Relaxed structures: P-6m2 GaSe(0001) on Cmc21 K2Se3(110)

4 cells of GaSe(0001) on 1 of K2Se3(110), with [10-10] along [1-10]; the film is strained by +0.8% and −1.2% in the plane and +0.3% along its normal. The learned potential PET-MAD placed the film on the substrate, for up to three pairs of terminations. DFT then relaxed up to 6 Å on each side of the interface, with the rest of the substrate held and the rest of the film rigid, and the same atoms of each slab alone.

The interface (32 Ga, 16 K and 56 Se atoms), relaxed in r2SCAN+rVV10:
104
Lattice="6.4322 0 0 0 7.5783 0 0 0 69.12" pbc="T T F"
Se 2.405 0.722 6.889
K 5.591 0.115 7.123
Se 1.256 2.325 8.198
Se 5.319 4.904 8.973
K 2.054 5.759 9.014
Se 0.538 1.137 10.14
K 3.794 2.065 10.154
Se 4.733 6.288 10.834
K 0.004 3.771 12.137
Se 3.177 4.923 12.057
Se 4.647 1.134 13.238
K 1.389 7.56 13.157
Se 3.113 2.54 14.426
K 4.041 5.898 15.109
Se 0.87 4.923 15.192
Se 2.434 1.134 16.244
K 5.696 2.109 16.327
Se 0.191 6.329 17.01
Se 5.089 4.923 18.198
K 1.916 3.771 18.279
K 3.301 7.56 19.298
Se 0.127 1.134 19.379
Se 5.025 2.54 20.568
Se 2.782 4.923 21.333
K 5.953 5.898 21.25
Se 4.347 1.134 22.386
K 1.175 2.109 22.468
Se 2.103 6.329 23.151
Se 0.569 4.923 24.339
K 3.828 3.771 24.42
K 5.228 0.001 25.433
Se 2.018 1.142 25.551
Se 0.484 2.543 26.752
Se 4.686 4.939 27.42
K 1.431 5.895 27.421
Se 6.296 1.126 28.586
K 3.106 2.01 28.598
Se 4.029 6.244 29.297
K 5.94 3.877 30.407
Se 2.676 4.741 30.537
Se 4.886 1.587 33.336
Se 1.657 7.27 33.323
Se 1.647 3.458 33.387
Se 4.896 5.381 33.36
Ga 0.607 1.555 34.532
Ga 3.833 3.481 34.503
Ga 0.613 5.388 34.525
Ga 3.803 7.276 34.495
Ga 3.828 3.478 36.943
Ga 3.828 7.267 36.938
Ga 0.607 1.578 36.954
Ga 0.618 5.375 36.951
Se 4.886 1.583 38.108
Se 1.67 3.477 38.108
Se 4.886 5.372 38.108
Se 1.67 7.266 38.108
Se 0.604 1.585 41.388
Se 3.82 3.48 41.388
Se 0.604 5.374 41.388
Se 3.82 7.269 41.388
Ga 2.76 1.586 42.546
Ga 5.976 3.48 42.546
Ga 2.76 5.375 42.546
Ga 5.976 7.269 42.546
Ga 2.76 1.585 44.978
Ga 5.976 3.48 44.978
Ga 2.76 5.374 44.978
Ga 5.976 7.269 44.978
Se 0.604 1.586 46.14
Se 3.82 3.48 46.14
Se 0.604 5.375 46.14
Se 3.82 7.269 46.14
Se 4.885 1.586 49.421
Se 1.669 3.481 49.421
Se 4.885 5.376 49.421
Se 1.669 7.27 49.421
Ga 0.609 1.587 50.579
Ga 3.825 3.481 50.579
Ga 0.609 5.376 50.579
Ga 3.825 7.27 50.579
Ga 0.61 1.582 53.012
Ga 3.826 3.477 53.012
Ga 0.61 5.372 53.012
Ga 3.826 7.266 53.012
Se 4.886 1.583 54.177
Se 1.67 3.477 54.177
Se 4.886 5.372 54.177
Se 1.67 7.266 54.177
Se 0.604 1.585 57.457
Se 3.82 3.48 57.457
Se 0.604 5.374 57.457
Se 3.82 7.269 57.457
Ga 2.762 1.585 58.619
Ga 5.978 3.48 58.619
Ga 2.762 5.374 58.619
Ga 5.978 7.269 58.619
Ga 2.761 1.581 61.058
Ga 5.977 3.475 61.058
Ga 2.761 5.37 61.058
Ga 5.977 7.264 61.058
Se 0.606 1.581 62.223
Se 3.822 3.476 62.223
Se 0.606 5.371 62.223
Se 3.822 7.265 62.223

The strained slab of P-6m2 GaSe(0001) alone (32 Ga and 32 Se atoms), relaxed in r2SCAN+rVV10:
64
Lattice="6.4322 0 0 0 7.5783 0 0 0 43.2" pbc="T T F"
Se 4.894 1.587 7.159
Se 1.679 3.481 7.16
Se 4.894 5.376 7.16
Se 1.679 7.27 7.16
Ga 0.618 1.586 8.324
Ga 3.833 3.48 8.324
Ga 0.618 5.375 8.324
Ga 3.834 7.269 8.324
Ga 0.619 1.589 10.763
Ga 3.835 3.484 10.764
Ga 0.619 5.378 10.763
Ga 3.835 7.273 10.763
Se 4.894 1.59 11.925
Se 1.677 3.484 11.925
Se 4.894 5.379 11.925
Se 1.677 7.273 11.925
Se 0.612 1.592 15.205
Se 3.828 3.487 15.205
Se 0.612 5.381 15.205
Se 3.828 7.276 15.205
Ga 2.767 1.593 16.363
Ga 5.983 3.487 16.363
Ga 2.767 5.382 16.363
Ga 5.983 7.276 16.363
Ga 2.767 1.592 18.795
Ga 5.984 3.487 18.795
Ga 2.767 5.381 18.795
Ga 5.984 7.276 18.795
Se 0.612 1.593 19.957
Se 3.828 3.487 19.957
Se 0.612 5.382 19.957
Se 3.828 7.276 19.957
Se 4.893 1.593 23.238
Se 1.677 3.488 23.238
Se 4.893 5.383 23.238
Se 1.677 7.277 23.238
Ga 0.617 1.594 24.397
Ga 3.833 3.488 24.397
Ga 0.617 5.383 24.397
Ga 3.833 7.277 24.397
Ga 0.618 1.589 26.83
Ga 3.834 3.484 26.83
Ga 0.618 5.378 26.83
Ga 3.834 7.273 26.83
Se 4.894 1.59 27.994
Se 1.677 3.484 27.994
Se 4.894 5.379 27.994
Se 1.677 7.273 27.994
Se 0.612 1.592 31.274
Se 3.828 3.487 31.274
Se 0.612 5.381 31.274
Se 3.828 7.276 31.274
Ga 2.77 1.592 32.436
Ga 5.986 3.487 32.436
Ga 2.77 5.381 32.436
Ga 5.986 7.276 32.436
Ga 2.769 1.588 34.876
Ga 5.985 3.482 34.876
Ga 2.769 5.377 34.876
Ga 5.985 7.271 34.876
Se 0.613 1.588 36.041
Se 3.829 3.483 36.041
Se 0.613 5.378 36.041
Se 3.829 7.272 36.041

The interface (32 Ga, 16 K and 56 Se atoms), relaxed in r2SCAN+rVV10:
104
Lattice="6.4322 0 0 0 7.5783 0 0 0 69.12" pbc="T T F"
Se 2.405 0.722 6.879
K 5.591 0.115 7.113
Se 1.256 2.325 8.187
Se 5.319 4.904 8.962
K 2.054 5.759 9.003
Se 0.538 1.137 10.129
K 3.794 2.065 10.143
Se 4.733 6.288 10.823
Se 3.177 4.923 12.046
K 0.004 3.771 12.127
K 1.389 7.56 13.146
Se 4.647 1.134 13.227
Se 3.113 2.54 14.415
K 4.041 5.898 15.098
Se 0.87 4.923 15.181
Se 2.434 1.134 16.233
K 5.696 2.109 16.316
Se 0.191 6.329 16.999
Se 5.089 4.923 18.187
K 1.916 3.771 18.268
K 3.301 7.56 19.288
Se 0.127 1.134 19.368
Se 5.025 2.54 20.557
K 5.953 5.898 21.24
Se 2.782 4.923 21.322
Se 4.347 1.134 22.375
K 1.175 2.109 22.458
Se 2.103 6.329 23.14
Se 0.569 4.923 24.329
K 3.828 3.771 24.41
K 5.224 7.572 25.42
Se 2.013 1.136 25.541
Se 0.476 2.533 26.744
Se 4.676 4.928 27.416
K 1.422 5.881 27.418
Se 6.287 1.112 28.575
K 3.097 1.989 28.589
Se 4.017 6.222 29.302
K 5.933 3.855 30.402
Se 2.669 4.709 30.534
Se 4.875 1.516 33.343
Se 1.647 7.199 33.332
Se 1.638 3.388 33.391
Se 4.887 5.309 33.37
Ga 0.597 1.486 34.538
Ga 3.821 3.409 34.511
Ga 0.604 5.316 34.533
Ga 3.794 7.205 34.503
Ga 3.817 7.195 36.946
Ga 0.596 1.506 36.961
Ga 3.817 3.405 36.951
Ga 0.607 5.302 36.959
Se 4.875 1.51 38.115
Se 1.659 3.404 38.115
Se 4.875 5.299 38.115
Se 1.659 7.194 38.115
Se 2.724 1.511 41.396
Se 5.94 3.405 41.396
Se 2.724 5.3 41.396
Se 5.94 7.194 41.396
Ga 4.88 1.511 42.555
Ga 1.664 3.405 42.555
Ga 4.88 5.3 42.555
Ga 1.664 7.195 42.555
Ga 4.881 1.507 44.987
Ga 1.665 3.401 44.987
Ga 4.881 5.296 44.987
Ga 1.665 7.19 44.987
Se 2.725 1.507 46.152
Se 5.941 3.402 46.152
Se 2.725 5.296 46.152
Se 5.941 7.191 46.152
Se 4.875 1.51 49.432
Se 1.659 3.404 49.432
Se 4.875 5.299 49.432
Se 1.659 7.193 49.432
Ga 0.598 1.51 50.59
Ga 3.814 3.404 50.59
Ga 0.598 5.299 50.59
Ga 3.814 7.194 50.59
Ga 0.599 1.509 53.022
Ga 3.815 3.404 53.022
Ga 0.599 5.299 53.022
Ga 3.815 7.193 53.022
Se 4.875 1.51 54.184
Se 1.659 3.404 54.184
Se 4.875 5.299 54.184
Se 1.659 7.194 54.184
Se 2.724 1.511 57.465
Se 5.94 3.405 57.465
Se 2.724 5.3 57.465
Se 5.94 7.194 57.465
Ga 4.882 1.511 58.626
Ga 1.666 3.405 58.626
Ga 4.882 5.3 58.626
Ga 1.666 7.194 58.626
Ga 4.88 1.507 61.066
Ga 1.664 3.402 61.066
Ga 4.88 5.297 61.066
Ga 1.664 7.191 61.066
Se 2.724 1.508 62.23
Se 5.94 3.403 62.23
Se 2.724 5.297 62.23
Se 5.94 7.192 62.23

The strained slab of P-6m2 GaSe(0001) alone (32 Ga and 32 Se atoms), relaxed in r2SCAN+rVV10:
64
Lattice="6.4322 0 0 0 7.5783 0 0 0 43.2" pbc="T T F"
Se 4.883 1.509 7.16
Se 1.667 3.404 7.16
Se 4.883 5.298 7.16
Se 1.667 7.193 7.16
Ga 0.606 1.509 8.324
Ga 3.822 3.403 8.324
Ga 0.606 5.298 8.324
Ga 3.822 7.192 8.324
Ga 0.606 1.512 10.763
Ga 3.823 3.407 10.763
Ga 0.606 5.301 10.763
Ga 3.823 7.196 10.763
Se 4.881 1.513 11.925
Se 1.665 3.407 11.925
Se 4.881 5.302 11.925
Se 1.665 7.196 11.925
Se 2.73 1.514 15.206
Se 5.946 3.408 15.206
Se 2.73 5.303 15.206
Se 5.946 7.197 15.206
Ga 4.886 1.514 16.365
Ga 1.67 3.408 16.365
Ga 4.886 5.303 16.365
Ga 1.67 7.197 16.365
Ga 4.887 1.509 18.798
Ga 1.671 3.404 18.798
Ga 4.887 5.299 18.798
Ga 1.671 7.193 18.798
Se 2.731 1.51 19.962
Se 5.947 3.404 19.962
Se 2.731 5.299 19.962
Se 5.947 7.194 19.962
Se 4.881 1.512 23.242
Se 1.665 3.407 23.242
Se 4.881 5.301 23.242
Se 1.665 7.196 23.242
Ga 0.605 1.513 24.4
Ga 3.821 3.407 24.4
Ga 0.605 5.302 24.4
Ga 3.821 7.196 24.4
Ga 0.605 1.512 26.832
Ga 3.821 3.407 26.832
Ga 0.605 5.301 26.832
Ga 3.821 7.196 26.832
Se 4.881 1.513 27.994
Se 1.665 3.407 27.994
Se 4.881 5.302 27.994
Se 1.665 7.196 27.994
Se 2.73 1.514 31.275
Se 5.946 3.408 31.275
Se 2.73 5.303 31.275
Se 5.946 7.197 31.275
Ga 4.888 1.513 32.436
Ga 1.672 3.408 32.436
Ga 4.888 5.303 32.436
Ga 1.672 7.197 32.436
Ga 4.886 1.51 34.876
Ga 1.67 3.405 34.876
Ga 4.886 5.299 34.876
Ga 1.67 7.194 34.876
Se 2.73 1.511 36.04
Se 5.946 3.406 36.04
Se 2.73 5.3 36.04
Se 5.946 7.195 36.04
